Relaxed surfaces of La4Ni3O10 (Cmce)

Miller indices refer to the conventional cell with roughly a = 5.4 Å, b = 28.0 Å, c = 5.5 Å. A slab's termination, or an adsorbate's site, needn't be the most stable one. Unless it was free, the lattice is the bulk crystal's, which may come from another functional.

A (221) slab (40 La, 30 Ni and 100 O atoms, net moment 42 μB), relaxed in r2SCAN with the first 68 atoms held:
170
Lattice="12.2536 0 0 1.1931 14.145 0 0 0 28.4569" pbc="T T F"
La 7.35 4.835 11.896
O 1.072 5.328 11.886
La 4.926 11.455 11.954
Ni 1.283 3.182 12.154
O 6.764 13.688 12.177
O 12.89 13.688 12.177
O 1.584 1.203 12.349
Ni 11.07 9.505 12.284
La 7.392 1.235 12.502
La 4.883 7.862 12.6
O 3.104 3.499 12.719
O 9.23 3.499 12.719
O 10.859 7.394 12.757
Ni 2.467 13.521 12.821
O 5.135 5.502 12.885
O 6.764 9.397 12.924
O 12.89 9.397 12.924
La 11.111 5.034 13.042
La 8.602 11.661 13.141
O 2.157 11.693 13.294
Ni 4.924 3.392 13.358
Ni 2.457 9.715 13.489
O 4.297 13.354 13.466
O 10.424 13.354 13.466
La 11.069 1.442 13.689
La 8.644 8.062 13.747
O 4.624 1.464 13.844
O 2.669 7.568 13.757
O 0.637 3.319 13.982
O 6.764 3.319 13.982
Ni 6.127 13.729 14.017
O 4.297 9.994 14.051
O 10.424 9.994 14.051
O 6.437 11.849 14.189
La 2.416 5.251 14.287
O 8.392 5.744 14.276
La 12.245 11.871 14.344
Ni 8.603 3.598 14.544
O 1.83 14.104 14.567
O 7.957 14.104 14.567
O 8.903 1.619 14.739
Ni 6.136 9.921 14.675
La 2.459 1.651 14.892
La 12.203 8.279 14.991
O 4.297 3.915 15.109
O 10.424 3.915 15.109
O 5.925 7.81 15.148
Ni 9.787 13.937 15.212
O 12.455 5.918 15.276
O 1.83 9.814 15.314
O 7.957 9.814 15.314
La 6.177 5.45 15.433
La 3.668 12.078 15.531
Ni 12.244 3.808 15.749
O 9.477 12.109 15.685
Ni 9.777 10.131 15.879
O 5.49 13.77 15.856
O 11.617 13.77 15.856
La 6.135 1.858 16.079
O 9.988 7.984 16.147
La 3.71 8.478 16.137
O 11.944 1.88 16.234
Ni 0 0 16.407
O 1.83 3.735 16.372
O 7.957 3.735 16.372
O 5.49 10.41 16.441
O 11.617 10.41 16.441
O 1.503 12.265 16.579
O 4.53 8.126 7.985
La 2.496 6.948 8.063
O 0.746 2.518 8.157
O 2.452 4.739 8.487
O 11.98 10.65 8.633
O 8.235 12.381 8.649
Ni 2.474 2.578 8.68
La 6.374 10.924 8.712
Ni 12.319 8.871 8.765
O 12.408 6.846 8.894
O 2.311 0.682 9.149
La 6.208 7.19 9.136
O 8.083 8.901 9.127
La 8.734 0.81 9.236
O 4.078 11.063 9.205
O 10.498 2.457 9.27
O 1.896 8.899 9.323
Ni 3.87 12.978 9.282
O 4.26 2.614 9.364
La 12.252 4.353 9.355
Ni 3.789 9.106 9.728
La 9.982 11.146 9.663
Ni 6.147 2.868 9.802
O 6.055 4.945 9.76
O 11.651 13.334 9.771
O 5.649 13.003 9.856
O 6.535 0.891 10
La 0.112 0.949 10.127
La 9.861 7.382 10.292
O 8.031 2.927 10.352
O 1.791 3.062 10.398
O 3.62 6.997 10.369
Ni 7.48 13.138 10.372
O 5.605 9.088 10.471
La 3.764 4.602 10.633
O 11.624 8.869 10.561
O 10.107 5.156 10.684
La 1.268 11.162 10.653
Ni 9.852 3.059 10.938
O 7.221 11.228 10.926
O 2.901 12.879 10.923
Ni 7.459 9.244 11.057
O 9.258 13.072 11.107
La 3.844 1.038 11.191
O 7.602 7.185 11.398
La 1.343 7.621 11.41
O 9.615 1.069 11.505
O 11.679 2.93 11.61
O 3.124 9.612 11.625
Ni 11.106 13.351 11.623
O 5.589 2.849 11.67
O 9.263 9.566 11.659
O 11.391 11.444 11.749
La 9.75 5.668 16.646
O 3.451 6.12 16.638
O 1.828 0.31 16.89
O 7.937 0.422 16.894
La 7.229 12.291 16.885
Ni 3.625 4.07 16.979
O 3.878 2.082 17.135
Ni 1.215 10.299 17.098
La 9.692 2.069 17.309
O 0.925 8.149 17.338
La 7.278 8.705 17.404
O 11.738 4.361 17.541
O 5.47 4.254 17.567
O 9.244 10.237 17.63
Ni 3.64 0.158 17.675
La 1.191 5.932 17.742
O 7.491 6.297 17.679
O 3.034 10.326 17.695
La 10.91 12.404 18.003
O 4.512 12.425 18.059
O 11.765 0.052 18.221
O 5.536 0.309 18.253
La 1.239 2.219 18.324
Ni 7.299 4.233 18.29
O 4.998 8.325 18.294
Ni 4.89 10.456 18.268
O 7.048 2.281 18.683
O 9.194 4.359 18.719
La 11.075 8.97 18.662
O 6.777 10.652 18.714
Ni 7.399 0.362 18.784
O 12.811 10.853 18.76
O 8.667 12.576 18.833
O 2.963 4.381 18.895
La 4.833 6.11 18.929
La 2.285 12.536 18.985
O 9.304 0.514 19.166
O 10.932 6.405 19.158
O 2.938 0.915 19.339
La 4.802 2.349 19.333
Ni 10.998 4.371 19.323
Ni 8.571 10.692 19.359
O 11.494 2.545 19.585
O 8.617 8.567 19.555
Ni 11.01 0.726 19.906
O 10.302 10.777 19.862
O 6.548 5.168 20.04
La 8.577 6.361 19.969
O 13.257 13.788 20.752

A (151) slab (32 La, 24 Ni and 80 O atoms, net moment 32 μB), relaxed in r2SCAN with the first 62 atoms held:
136
Lattice="7.7115 0 0 1.7677 16.9436 0 0 0 30.0976" pbc="T T F"
O 3.632 4.644 12.381
La 1.646 11.416 12.385
La 5.489 11.424 12.375
O 3.503 1.714 12.506
O 5.527 8.546 12.736
O 7.68 1.534 12.765
Ni 3.599 8.772 12.892
Ni 7.455 8.772 12.892
O 1.672 8.998 13.048
O 7.231 16.01 13.019
O 3.696 15.83 13.278
La 1.71 6.12 13.409
La 5.553 6.127 13.399
O 3.567 12.9 13.403
O 7.423 13.224 13.627
O 5.591 3.223 13.742
O 7.209 10.457 13.763
Ni 3.671 3.397 13.871
Ni 7.512 3.405 13.859
O 1.736 3.548 13.966
O 3.846 10.182 14.161
O 3.632 7.449 14.321
La 5.455 14.444 14.424
La 5.664 0.906 14.531
La 1.728 0.951 14.466
La 1.68 14.399 14.488
O 7.487 7.902 14.634
O 7.273 5.169 14.793
O 1.672 11.803 14.989
Ni 3.607 11.946 15.096
Ni 7.448 11.954 15.084
O 3.91 4.894 15.192
O 5.527 12.127 15.213
O 3.696 2.127 15.327
La 1.697 9.231 15.545
O 7.551 2.451 15.552
La 5.566 9.223 15.556
O 9.191 16.464 15.677
O 1.736 6.353 15.906
O 5.656 16.285 15.936
Ni 3.664 6.579 16.063
Ni 7.519 6.579 16.063
O 5.591 6.805 16.219
O 3.439 13.817 16.189
O 7.615 13.637 16.449
La 1.761 3.934 16.57
La 5.63 3.927 16.58
O 7.487 10.707 16.574
O 3.632 11.031 16.798
O 1.8 1.03 16.913
O 3.417 8.264 16.934
Ni 3.72 1.212 17.029
Ni 7.591 1.204 17.042
O 5.655 1.355 17.137
O 7.765 7.989 17.332
O 7.551 5.256 17.492
La 1.663 12.251 17.594
La 7.415 15.702 17.637
La 5.6 12.206 17.659
La 3.64 15.657 17.702
O 3.696 5.709 17.805
O 3.481 2.976 17.964
O 3.517 14.546 8.039
O 7.363 12.513 8.488
O 5.456 16.162 8.846
O 9.271 16.154 8.828
Ni 3.505 16.226 8.853
Ni 7.36 16.552 9.008
O 3.618 9.068 9.073
La 5.399 13.645 9.225
La 1.595 13.661 9.186
O 7.432 7.144 9.433
O 1.61 10.827 9.612
Ni 3.528 10.801 9.775
Ni 7.412 11.158 9.753
O 5.472 11.004 9.853
O 1.701 0.965 10.142
La 1.599 8.384 10.137
La 5.5 8.334 10.223
O 7.379 15.026 10.219
O 5.614 1.051 10.332
O 3.406 12.585 10.449
O 1.712 5.325 10.453
O 3.512 15.31 10.549
O 5.495 5.618 10.742
Ni 7.49 5.758 10.651
Ni 3.538 5.688 10.78
O 7.431 9.692 11.046
O 7.531 12.392 11.18
La 9.298 16.626 11.25
La 1.698 2.958 11.341
La 5.417 16.624 11.268
La 5.493 3.096 11.373
O 3.332 7.398 11.548
O 3.567 10.142 11.582
O 5.436 13.992 11.848
O 7.476 4.241 11.913
Ni 3.538 14.083 11.919
Ni 7.393 14.163 11.945
O 1.644 14.228 12.029
O 7.652 6.993 12.149
O 5.579 9.596 18.19
Ni 3.624 9.713 18.279
Ni 7.516 9.76 18.299
O 1.708 9.897 18.311
O 9.368 16.85 18.368
O 7.794 2.762 18.455
La 5.745 6.979 18.668
O 3.782 0.275 18.803
La 1.751 7.027 18.775
O 5.477 14.27 18.823
O 5.67 4.322 19.094
O 1.872 14.18 19.084
Ni 7.627 4.515 19.238
Ni 3.716 4.276 19.278
O 7.444 11.632 19.267
O 1.813 4.617 19.419
O 3.71 11.431 19.481
La 5.733 1.817 19.722
La 1.859 1.78 19.794
O 7.5 6.204 19.918
O 3.563 8.571 19.969
O 7.554 8.978 20.121
O 7.454 15.858 20.122
Ni 5.55 15.88 20.18
O 3.663 16.053 20.234
Ni 1.696 16.214 20.172
O 3.781 2.923 20.572
La 5.522 10.084 20.63
La 1.74 10.279 20.656
O 7.582 1.085 20.868
La 3.706 13.497 20.859
La 7.403 13.483 20.889
O 5.601 12.031 21.546
O 1.706 12.326 21.6
O 5.546 14.764 21.603
